Relaxed crystal structures

Rb2PdSnTe4 (I4/mcm), relaxed in r2SCAN+rVV10:
{"group": "I4/mcm", "cell": {"a": 8.575, "c": 15.24}, "sites": [["Rb", "4a", 0, 0, 0.25], ["Rb", "4c", 0, 0, 0], ["Sn", "4b", 0, 0.5, 0.25], ["Pd", "4d", 0, 0.5, 0], ["Te", "16l", 0.1594, 0.6594, 0.1208]]}

Rb2Tl2PdSn2Te9 (Fmmm), relaxed in r2SCAN+rVV10:
{"group": "Fmmm", "cell": {"a": 11.82, "b": 12.074, "c": 15.214}, "sites": [["Pd", "4a", 0, 0, 0], ["Te", "4b", 0, 0, 0.5], ["Sn", "8i", 0, 0, 0.2513], ["Rb", "8e", 0.25, 0.25, 0], ["Tl", "8f", 0.25, 0.25, 0.25], ["Te", "16n", 0.1639, 0, 0.1224], ["Te", "16m", 0, 0.1815, 0.3631]]}

Cs2Tl2PdSn2Te9 (Fmmm), relaxed in r2SCAN+rVV10:
{"group": "Fmmm", "cell": {"a": 12.016, "b": 12.246, "c": 15.334}, "sites": [["Pd", "4a", 0, 0, 0], ["Te", "4b", 0, 0, 0.5], ["Sn", "8i", 0, 0, 0.2506], ["Cs", "8e", 0.25, 0.25, 0], ["Tl", "8f", 0.25, 0.25, 0.25], ["Te", "16n", 0.1604, 0, 0.1229], ["Te", "16m", 0, 0.1784, 0.3608]]}

CsTl3Mn2Sn2Te8 (P222), relaxed in r2SCAN+rVV10:
{"group": "P222", "cell": {"a": 8.652, "b": 8.648, "c": 7.162}, "sites": [["Sn", "1a", 0, 0, 0], ["Sn", "1h", 0.5, 0.5, 0.5], ["Mn", "1d", 0, 0, 0.5], ["Mn", "1e", 0.5, 0.5, 0], ["Cs", "1c", 0, 0.5, 0], ["Tl", "1b", 0.5, 0, 0], ["Tl", "1f", 0.5, 0, 0.5], ["Tl", "1g", 0, 0.5, 0.5], ["Te", "4u", 0.1788, 0.1677, 0.2536], ["Te", "4u", 0.6688, 0.6784, 0.7469]]}

KTl3Mn2Sn2Te8 (P222), relaxed in r2SCAN+rVV10:
{"group": "P222", "cell": {"a": 8.509, "b": 8.536, "c": 7.106}, "sites": [["Sn", "1a", 0, 0, 0], ["Sn", "1h", 0.5, 0.5, 0.5], ["Mn", "1d", 0, 0, 0.5], ["Mn", "1e", 0.5, 0.5, 0], ["K", "1c", 0, 0.5, 0], ["Tl", "1b", 0.5, 0, 0], ["Tl", "1f", 0.5, 0, 0.5], ["Tl", "1g", 0, 0.5, 0.5], ["Te", "4u", 0.177, 0.1765, 0.2512], ["Te", "4u", 0.6764, 0.6775, 0.7498]]}

Cs2Tl2PtSn2Te9 (Fmmm), relaxed in r2SCAN+rVV10:
{"group": "Fmmm", "cell": {"a": 11.976, "b": 12.245, "c": 15.373}, "sites": [["Pt", "4a", 0, 0, 0], ["Te", "4b", 0, 0, 0.5], ["Sn", "8i", 0, 0, 0.2514], ["Cs", "8e", 0.25, 0.25, 0], ["Tl", "8f", 0.25, 0.25, 0.25], ["Te", "16n", 0.159, 0, 0.1219], ["Te", "16m", 0, 0.1783, 0.3611]]}

Cs2Tl2NiSn2Te9 (Fmmm), relaxed in r2SCAN+rVV10:
{"group": "Fmmm", "cell": {"a": 12.019, "b": 12.307, "c": 15.24}, "sites": [["Ni", "4a", 0, 0, 0], ["Te", "4b", 0, 0, 0.5], ["Sn", "8i", 0, 0, 0.2493], ["Cs", "8e", 0.25, 0.25, 0], ["Tl", "8f", 0.25, 0.25, 0.25], ["Te", "16n", 0.1552, 0, 0.117], ["Te", "16m", 0, 0.1776, 0.3603]]}

Na2NiTe2 (Immm), no spin, relaxed in r2SCAN+rVV10:
{"group": "Immm", "cell": {"a": 9.181, "b": 7.425, "c": 3.745}, "sites": [["Ni", "2c", 0.5, 0.5, 0], ["Te", "4g", 0, 0.2269, 0], ["Na", "4e", 0.2941, 0, 0]]}

Na2PdTe2 (Immm), no spin, relaxed in r2SCAN+rVV10:
{"group": "Immm", "cell": {"a": 9.145, "b": 7.504, "c": 3.901}, "sites": [["Pd", "2c", 0.5, 0.5, 0], ["Te", "4g", 0, 0.2386, 0], ["Na", "4e", 0.2902, 0, 0]]}

Cs2Tl2PdSn2Te9 (P4/mbm), relaxed in r2SCAN+rVV10:
{"group": "P4/mbm", "cell": {"a": 8.562, "c": 15.336}, "sites": [["Pd", "2d", 0, 0.5, 0], ["Te", "2c", 0, 0.5, 0.5], ["Sn", "4f", 0, 0.5, 0.2492], ["Cs", "2a", 0, 0, 0], ["Cs", "2b", 0, 0, 0.5], ["Tl", "4e", 0, 0, 0.2419], ["Te", "8k", 0.1589, 0.6589, 0.122], ["Te", "8k", 0.3194, 0.8194, 0.3595]]}

Cs2Tl2PdSn2Te9 (P42/mcm), relaxed in r2SCAN+rVV10:
{"group": "P4_2/mcm", "cell": {"a": 8.576, "c": 15.312}, "sites": [["Pd", "2a", 0, 0, 0], ["Sn", "2b", 0, 0, 0.25], ["Te", "2c", 0.5, 0.5, 0], ["Sn", "2d", 0.5, 0.5, 0.25], ["Tl", "4e", 0, 0.5, 0.25], ["Cs", "4f", 0, 0.5, 0], ["Te", "8o", 0.1591, 0.1591, 0.1225], ["Te", "8o", 0.3197, 0.3197, 0.3602]]}
